Relaxed structures: Fd-3m Si(100) on Cmcm BaZnOS(010)

5 cells of Si(100) on 3 of BaZnOS(010), with [011] along [100]; the film is strained by +2.4% and −4.8% in the plane and +1.1% along its normal. The learned potential PET-MAD placed the film on the substrate, for up to three pairs of terminations. DFT then relaxed up to 6 Å on each side of the interface, with the rest of the substrate held and the rest of the film rigid, and the same atoms of each slab alone.

The interface (Ba18H10O18S18Si85Zn18), relaxed in r2SCAN+rVV10:
167
Lattice="3.932 0 0 0 18.283 0 0 0 56" pbc="T T F"
S 1.965 1.525 6.594
S 1.965 7.619 6.594
S 1.965 13.713 6.594
Zn 3.93 1.521 7.762
Ba 1.967 4.568 7.762
Zn 3.93 7.616 7.762
Ba 1.967 10.662 7.762
Zn 3.93 13.71 7.762
Ba 1.967 16.756 7.762
O 3.929 6.058 9.046
O 3.929 12.152 9.046
O 3.929 18.247 9.046
O 3.928 3.073 9.056
O 3.928 9.168 9.056
O 3.928 15.262 9.056
Zn 0 4.57 10.344
Zn 0 10.664 10.344
Zn 0 16.759 10.344
Ba 1.97 1.526 10.4
Ba 1.97 7.62 10.4
Ba 1.97 13.714 10.4
S 1.966 4.571 11.54
S 1.966 10.665 11.54
S 1.966 16.759 11.54
S 0 1.524 12.992
S 0 7.618 12.992
S 0 13.712 12.992
Ba 0 4.571 14.104
Ba 0 10.665 14.104
Ba 0 16.759 14.104
Zn 1.966 1.524 14.211
Zn 1.966 7.618 14.211
Zn 1.966 13.712 14.211
O 1.966 0 15.475
O 1.966 3.047 15.475
O 1.966 6.094 15.475
O 1.966 9.142 15.475
O 1.966 12.189 15.475
O 1.966 15.236 15.475
Zn 1.966 4.571 16.739
Zn 1.966 10.665 16.739
Zn 1.966 16.759 16.739
Ba 0 1.524 16.847
Ba 0 7.618 16.847
Ba 0 13.712 16.847
S 0 4.571 17.958
S 0 10.665 17.958
S 0 16.759 17.958
S 1.97 1.524 19.432
S 1.971 7.612 19.432
S 1.989 13.71 19.399
Ba 1.949 4.568 20.492
Ba 1.975 10.71 20.527
Ba 1.976 16.709 20.528
Zn 0.011 7.628 20.649
Zn 0.034 13.709 20.648
Zn 0.011 1.506 20.65
O 3.908 3.055 21.91
O 3.909 6.077 21.909
O 0.01 9.149 21.905
O 0.008 12.188 21.878
O 0.009 15.229 21.879
O 0.01 18.268 21.906
Zn 3.895 4.567 23.136
Zn 0.033 10.698 23.156
Zn 0.033 16.719 23.158
Ba 2.053 1.439 23.26
Ba 2.056 7.694 23.258
Ba 2.126 13.71 23.42
S 1.971 10.712 24.346
S 1.972 16.706 24.348
S 1.871 4.566 24.409
Si 0.672 11.887 26.015
Si 0.665 15.515 26.007
Si 0.462 0.903 26.07
Si 0.47 8.216 26.069
Si 1.327 4.561 26.54
Si 1.47 13.705 27.323
Si 0.796 10.051 27.476
Si 0.79 17.349 27.473
Si 0.998 2.557 27.571
Si 0.995 6.562 27.573
Si 3.327 13.701 28.736
Si 2.801 10.065 28.816
Si 2.795 17.336 28.814
Si 2.967 2.704 28.903
Si 2.965 6.413 28.904
Si 2.987 11.901 30.232
Si 2.987 15.501 30.232
Si 2.958 0.851 30.285
Si 2.953 4.559 30.288
Si 2.958 8.267 30.286
Si 1.002 0.902 31.588
Si 1.002 4.559 31.588
Si 1.002 8.215 31.588
Si 1.002 11.872 31.588
Si 1.002 15.528 31.588
Si 1.002 2.731 33.013
Si 1.002 6.387 33.013
Si 1.002 10.044 33.013
Si 1.002 13.7 33.013
Si 1.002 17.357 33.013
Si 2.968 2.73 34.332
Si 2.968 6.387 34.332
Si 2.968 10.043 34.332
Si 2.968 13.7 34.332
Si 2.968 17.357 34.332
Si 2.968 0.902 35.757
Si 2.968 4.559 35.757
Si 2.968 8.215 35.757
Si 2.968 11.872 35.757
Si 2.968 15.529 35.757
Si 1.002 0.902 37.077
Si 1.002 4.559 37.077
Si 1.002 8.215 37.077
Si 1.002 11.872 37.077
Si 1.002 15.528 37.077
Si 1.002 2.731 38.502
Si 1.002 6.387 38.502
Si 1.002 10.044 38.502
Si 1.002 13.7 38.502
Si 1.002 17.357 38.502
Si 2.968 2.73 39.821
Si 2.968 6.387 39.821
Si 2.968 10.043 39.821
Si 2.968 13.7 39.821
Si 2.968 17.357 39.821
Si 2.968 0.902 41.246
Si 2.968 4.559 41.246
Si 2.968 8.215 41.246
Si 2.968 11.872 41.246
Si 2.968 15.529 41.246
Si 1.002 0.902 42.566
Si 1.002 4.559 42.566
Si 1.002 8.215 42.566
Si 1.002 11.872 42.566
Si 1.002 15.528 42.566
Si 1.004 2.731 43.987
Si 1.004 6.387 43.987
Si 1.004 10.044 43.987
Si 1.004 13.701 43.987
Si 1.004 17.357 43.987
Si 2.971 2.709 45.303
Si 2.971 6.365 45.303
Si 2.971 10.022 45.303
Si 2.971 13.678 45.303
Si 2.971 17.335 45.303
Si 2.97 0.879 46.726
Si 2.97 4.536 46.726
Si 2.97 8.192 46.726
Si 2.97 11.849 46.726
Si 2.97 15.505 46.726
Si 1.005 1.195 47.978
Si 1.005 4.852 47.978
Si 1.005 8.508 47.978
Si 1.005 12.165 47.978
Si 1.005 15.821 47.978
H 1.002 2.682 48.112
H 1.002 6.338 48.112
H 1.002 9.995 48.112
H 1.002 13.652 48.112
H 1.002 17.308 48.112
H 1.011 0.76 49.398
H 1.011 4.416 49.398
H 1.011 8.073 49.398
H 1.011 11.729 49.398
H 1.011 15.386 49.398

The strained slab of Fd-3m Si(100) alone (H10Si85), relaxed in r2SCAN+rVV10:
95
Lattice="3.932 0 0 0 18.283 0 0 0 38.4" pbc="T T F"
Si 1.892 0.892 7.646
Si 1.89 4.548 7.644
Si 1.892 8.205 7.646
Si 1.89 11.862 7.643
Si 1.89 15.518 7.644
Si 1.029 2.721 8.803
Si 1.029 6.376 8.803
Si 1.029 10.034 8.802
Si 1.029 13.69 8.802
Si 1.029 17.346 8.802
Si 3.029 2.719 10.153
Si 3.028 6.377 10.153
Si 3.028 10.033 10.153
Si 3.028 13.689 10.152
Si 3.028 17.346 10.153
Si 3.015 0.891 11.589
Si 3.015 4.548 11.589
Si 3.015 8.204 11.589
Si 3.015 11.861 11.589
Si 3.015 15.517 11.589
Si 1.052 0.891 12.911
Si 1.052 4.547 12.911
Si 1.052 8.204 12.911
Si 1.052 11.861 12.911
Si 1.052 15.517 12.911
Si 1.052 2.719 14.336
Si 1.052 6.376 14.336
Si 1.052 10.033 14.336
Si 1.052 13.689 14.336
Si 1.052 17.346 14.336
Si 3.018 2.719 15.656
Si 3.018 6.376 15.656
Si 3.018 10.032 15.656
Si 3.018 13.689 15.656
Si 3.018 17.345 15.656
Si 3.018 0.891 17.081
Si 3.018 4.548 17.081
Si 3.018 8.204 17.081
Si 3.018 11.861 17.081
Si 3.018 15.517 17.081
Si 1.052 0.891 18.4
Si 1.052 4.547 18.4
Si 1.052 8.204 18.4
Si 1.052 11.861 18.4
Si 1.052 15.517 18.4
Si 1.052 2.719 19.825
Si 1.052 6.376 19.825
Si 1.052 10.033 19.825
Si 1.052 13.689 19.825
Si 1.052 17.346 19.825
Si 3.018 2.719 21.144
Si 3.018 6.376 21.144
Si 3.018 10.032 21.144
Si 3.018 13.689 21.144
Si 3.018 17.345 21.144
Si 3.018 0.891 22.57
Si 3.018 4.548 22.57
Si 3.018 8.204 22.57
Si 3.018 11.861 22.57
Si 3.018 15.517 22.57
Si 1.052 0.891 23.889
Si 1.052 4.547 23.889
Si 1.052 8.204 23.889
Si 1.052 11.861 23.889
Si 1.052 15.517 23.889
Si 1.054 2.719 25.311
Si 1.054 6.376 25.311
Si 1.054 10.033 25.311
Si 1.054 13.689 25.311
Si 1.054 17.346 25.311
Si 3.021 2.697 26.626
Si 3.021 6.354 26.626
Si 3.021 10.011 26.626
Si 3.021 13.667 26.626
Si 3.021 17.324 26.626
Si 3.021 0.868 28.05
Si 3.021 4.524 28.05
Si 3.021 8.181 28.05
Si 3.021 11.838 28.05
Si 3.021 15.494 28.05
Si 1.056 1.184 29.301
Si 1.056 4.84 29.301
Si 1.056 8.497 29.301
Si 1.056 12.154 29.301
Si 1.056 15.81 29.301
H 1.052 2.671 29.435
H 1.052 6.327 29.435
H 1.052 9.984 29.435
H 1.052 13.64 29.435
H 1.052 17.297 29.435
H 1.062 0.748 30.721
H 1.062 4.405 30.721
H 1.062 8.062 30.721
H 1.062 11.718 30.721
H 1.062 15.375 30.721
